Relaxed structures: P63mc ZnO(0001)A on P-3m1 SnS2(0001)

4 cells of ZnO(0001)A on 3 of SnS2(0001), with [2-1-10] along [1-100]; the film is strained by −1.8% and −1.8% in the plane and +1.8% along its normal. The learned potential PET-MAD placed the film on the substrate, for up to three pairs of terminations. DFT then relaxed up to 6 Å on each side of the interface, with the rest of the substrate held and the rest of the film rigid, and the same atoms of each slab alone.

The strained slab of P63mc ZnO(0001)A alone (36 O and 36 Zn atoms), relaxed in r2SCAN+rVV10:
72
Lattice="0 6.3461 0 -5.4959 -3.1731 0 0 0 36" pbc="T T F"
O -2.28 -0.343 6.492
Zn -3.943 -0.343 7.552
Zn -1.45 1.097 7.553
Zn -1.45 4.563 7.552
O -0.449 2.83 8.003
Zn -4.113 2.83 8.229
O -3.198 1.245 8.514
O -3.198 4.415 8.514
O -0.447 6.003 8.514
Zn -0.449 2.829 10.098
Zn -3.18 1.213 10.455
Zn -3.18 4.444 10.455
Zn -0.483 6.002 10.456
O -4.186 -0.344 11.031
O -1.329 1.305 11.031
O -1.329 4.352 11.031
O -4.113 2.829 11.067
Zn -4.113 -0.346 13.003
Zn -1.365 1.24 13.003
Zn -4.113 2.827 13.003
Zn -1.365 4.413 13.003
O -3.197 1.24 13.686
O -0.449 2.827 13.686
O -3.197 4.413 13.686
O -0.449 6 13.686
Zn -3.197 1.24 15.65
Zn -0.449 2.827 15.65
Zn -3.197 4.413 15.65
Zn -0.449 6 15.65
O -4.113 -0.347 16.334
O -1.365 1.24 16.334
O -4.113 2.826 16.334
O -1.365 4.413 16.334
Zn -4.113 -0.346 18.298
Zn -1.365 1.24 18.298
Zn -4.113 2.827 18.298
Zn -1.365 4.413 18.298
O -3.197 1.24 18.981
O -0.449 2.827 18.981
O -3.197 4.413 18.981
O -0.449 6 18.981
Zn -3.197 1.24 20.946
Zn -0.449 2.827 20.946
Zn -3.197 4.413 20.946
Zn -0.449 6 20.946
O -4.113 -0.347 21.629
O -1.365 1.24 21.629
O -4.113 2.826 21.629
O -1.365 4.413 21.629
Zn -4.113 -0.346 23.593
Zn -1.365 1.24 23.593
Zn -4.113 2.827 23.593
Zn -1.365 4.413 23.593
O -3.197 1.24 24.277
O -0.449 2.827 24.277
O -3.197 4.413 24.277
O -0.449 6 24.277
Zn -3.207 1.254 26.238
Zn -0.452 2.823 26.231
Zn -3.207 4.399 26.238
Zn -0.434 6 26.24
O -4.128 -0.346 26.928
O -1.36 1.25 26.933
O -4.113 2.827 26.886
O -1.359 4.401 26.928
Zn -3.869 -0.347 28.867
Zn -1.492 1.027 28.875
Zn -4.113 2.829 28.927
Zn -1.489 4.626 28.866
O -3.217 1.267 29.491
O -3.212 4.388 29.492
O -0.419 6 29.487

The interface (36 O, 24 S, 12 Sn and 36 Zn atoms), relaxed in r2SCAN+rVV10:
108
Lattice="0 6.3461 0 -5.4959 -3.1731 0 0 0 60.48" pbc="T T F"
S -3.662 -2.113 7.396
S -5.494 1.06 7.396
S -1.83 1.06 7.396
Sn -5.494 -3.17 8.86
Sn -3.662 0.003 8.86
Sn -1.83 3.176 8.86
S -1.832 -1.055 10.323
S -3.664 2.118 10.323
S 0 2.118 10.323
S -3.664 -2.115 13.321
S -1.832 1.058 13.321
S 0 4.231 13.321
Sn -3.664 0 14.784
Sn 0 0 14.784
Sn -1.832 3.173 14.784
S -1.832 -1.058 16.248
S -3.664 2.115 16.248
S 0 2.115 16.248
S -3.664 -2.115 19.249
S -1.832 1.058 19.249
S 0 4.231 19.249
Sn -3.664 0 20.712
Sn 0 0 20.712
Sn -1.832 3.173 20.712
S -1.832 -1.058 22.176
S -3.664 2.115 22.176
S 0 2.115 22.176
S -5.495 1.049 25.143
S -3.661 4.223 25.127
S -1.831 1.05 25.173
Sn -3.678 -0.019 26.602
Sn -5.48 3.162 26.599
Sn -1.838 3.184 26.602
S -5.484 -1.064 28.086
S -3.677 2.124 28.085
S -1.844 5.271 28.086
Zn -4.857 -0.677 30.631
Zn -4.333 2.464 30.632
Zn -1.816 4.518 30.632
O -3.692 0.77 31.031
O -1.151 2.783 31.03
O -3.669 4.217 31.012
O -0.675 5.924 31.032
Zn -0.863 -0.471 32.957
Zn -3.636 0.956 32.956
Zn -1.014 2.643 32.955
Zn -3.669 4.216 33.051
O -4.657 -0.575 33.669
O -1.839 1.042 33.695
O -4.524 2.584 33.669
O -1.829 4.292 33.669
Zn -4.586 -0.544 35.634
Zn -1.838 1.042 35.634
Zn -4.586 2.629 35.634
Zn -1.838 4.215 35.634
O -3.67 1.042 36.317
O -0.922 2.628 36.317
O -3.67 4.215 36.317
O -0.922 5.801 36.317
Zn -3.67 1.042 38.281
Zn -0.922 2.628 38.281
Zn -3.67 4.215 38.281
Zn -0.922 5.802 38.281
O -4.586 -0.545 38.965
O -1.838 1.042 38.965
O -4.586 2.628 38.965
O -1.838 4.215 38.965
Zn -4.586 -0.544 40.929
Zn -1.838 1.042 40.929
Zn -4.586 2.629 40.929
Zn -1.838 4.215 40.929
O -3.67 1.042 41.612
O -0.922 2.628 41.612
O -3.67 4.215 41.612
O -0.922 5.801 41.612
Zn -3.67 1.042 43.577
Zn -0.922 2.628 43.577
Zn -3.67 4.215 43.577
Zn -0.922 5.802 43.577
O -4.586 -0.545 44.26
O -1.838 1.042 44.26
O -4.586 2.628 44.26
O -1.838 4.215 44.26
Zn -4.586 -0.544 46.224
Zn -1.838 1.042 46.224
Zn -4.586 2.629 46.224
Zn -1.838 4.215 46.224
O -3.67 1.042 46.908
O -0.922 2.628 46.908
O -3.67 4.215 46.908
O -0.922 5.801 46.908
Zn -3.672 4.213 48.836
Zn -0.947 -0.505 48.884
Zn -3.622 1.041 48.884
Zn -0.948 2.586 48.884
O -4.588 -0.542 49.482
O -4.588 2.626 49.481
O -1.837 4.215 49.482
O -1.837 1.042 49.729
Zn -4.527 -0.648 51.417
Zn -4.526 2.733 51.417
Zn -1.96 4.217 51.419
Zn -1.839 1.042 51.819
O -3.774 1.043 52.239
O -0.873 2.72 52.238
O -3.672 4.216 52.165
O -0.871 5.713 52.238
Zn -0.006 4.216 53.102

The strained slab of P63mc ZnO(0001)A alone (36 O and 36 Zn atoms), relaxed in r2SCAN+rVV10:
72
Lattice="0 6.3461 0 -5.4959 -3.1731 0 0 0 35.84" pbc="T T F"
Zn -4.442 -0.415 6.735
Zn -4.775 2.687 6.736
Zn -1.801 4.022 6.734
O -1.091 -0.611 7.019
O -3.645 1.217 7.019
O -0.785 2.516 7.017
O -3.673 4.214 7.014
Zn -0.996 -0.537 8.964
Zn -3.627 1.094 8.964
Zn -0.9 2.557 8.962
Zn -3.673 4.212 9.086
O -4.555 -0.514 9.674
O -1.841 1.038 9.716
O -4.636 2.638 9.675
O -1.829 4.164 9.675
Zn -4.589 -0.551 11.648
Zn -1.841 1.036 11.648
Zn -4.589 2.622 11.648
Zn -1.841 4.209 11.648
O -3.674 1.035 12.331
O -0.926 2.622 12.331
O -3.674 4.208 12.331
O -0.926 5.795 12.331
Zn -3.674 1.035 14.295
Zn -0.926 2.622 14.295
Zn -3.674 4.209 14.295
Zn -0.926 5.795 14.295
O -4.589 -0.551 14.979
O -1.841 1.035 14.979
O -4.589 2.622 14.979
O -1.841 4.208 14.979
Zn -4.589 -0.551 16.943
Zn -1.841 1.036 16.943
Zn -4.589 2.622 16.943
Zn -1.841 4.209 16.943
O -3.674 1.035 17.626
O -0.926 2.622 17.626
O -3.674 4.208 17.626
O -0.926 5.795 17.626
Zn -3.674 1.035 19.591
Zn -0.926 2.622 19.591
Zn -3.674 4.209 19.591
Zn -0.926 5.795 19.591
O -4.589 -0.551 20.274
O -1.841 1.035 20.274
O -4.589 2.622 20.274
O -1.841 4.208 20.274
Zn -4.589 -0.551 22.238
Zn -1.841 1.036 22.238
Zn -4.589 2.622 22.238
Zn -1.841 4.209 22.238
O -3.674 1.035 22.922
O -0.926 2.622 22.922
O -3.674 4.208 22.922
O -0.926 5.795 22.922
Zn -3.675 4.207 24.85
Zn -0.951 -0.511 24.898
Zn -3.626 1.034 24.898
Zn -0.951 2.58 24.898
O -4.592 -0.549 25.495
O -4.592 2.619 25.495
O -1.84 4.208 25.496
O -1.84 1.035 25.743
Zn -4.531 -0.655 27.431
Zn -4.53 2.727 27.431
Zn -1.963 4.211 27.433
Zn -1.842 1.035 27.833
O -3.675 4.209 28.179
O -3.777 1.036 28.253
O -0.876 2.713 28.252
O -0.874 5.707 28.252
Zn -0.009 4.209 29.116
